Relaxed structures: KGaPo2

Films of KGaPo2 were cut with (100) or (101) faces. Each has the bulk's composition, and bare surfaces. Indices refer to the conventional cell of the ordered crystal (I4/mcm). The in-plane lattice was held at the bulk's, and all atoms relaxed.

The (100) surface of KGaPo2 (I4/mcm), 8.7 Å film, relaxed in HSE06:
16
Lattice="8.854 0 0 0 7.1898 0 0 0 20.3192" pbc="T T F"
Po 1.481 0 6.38
Po 7.373 3.595 6.38
Ga 0 1.797 7.812
Ga 0 5.392 7.812
K 4.427 1.797 8.133
K 4.427 5.392 8.133
Po 7.376 0 9.313
Po 1.478 3.595 9.313
Po 2.949 0 11.007
Po 5.905 3.595 11.007
K 0 1.797 12.186
K 0 5.392 12.186
Ga 4.427 1.797 12.507
Ga 4.427 5.392 12.507
Po 5.908 0 13.939
Po 2.946 3.595 13.939

The (100) surface of KGaPo2 (I4/mcm), 8.7 Å film, relaxed in PBEsol:
16
Lattice="8.6579 0 0 0 7.0787 0 0 0 20.3192" pbc="T T F"
Po 1.431 0 6.457
Po 7.226 3.539 6.457
Ga 0 1.77 7.958
Ga 0 5.309 7.958
K 4.329 1.77 8.07
K 4.329 5.309 8.07
Po 7.145 0 9.458
Po 1.513 3.539 9.458
Po 2.816 0 10.861
Po 5.842 3.539 10.861
K 0 1.77 12.249
K 0 5.309 12.249
Ga 4.329 1.77 12.361
Ga 4.329 5.309 12.361
Po 5.76 0 13.862
Po 2.898 3.539 13.862

The (100) surface of KGaPo2 (I4/mcm), 8.7 Å film, relaxed in r2SCAN:
16
Lattice="8.8327 0 0 0 7.1886 0 0 0 20.3192" pbc="T T F"
Po 1.475 0 6.389
Po 7.357 3.594 6.389
Ga 0 1.797 7.834
Ga 0 5.391 7.834
K 4.416 1.797 8.124
K 4.416 5.391 8.124
Po 7.346 0 9.335
Po 1.486 3.594 9.335
Po 2.93 0 10.984
Po 5.903 3.594 10.984
K 0 1.797 12.195
K 0 5.391 12.195
Ga 4.416 1.797 12.485
Ga 4.416 5.391 12.485
Po 5.892 0 13.93
Po 2.941 3.594 13.93
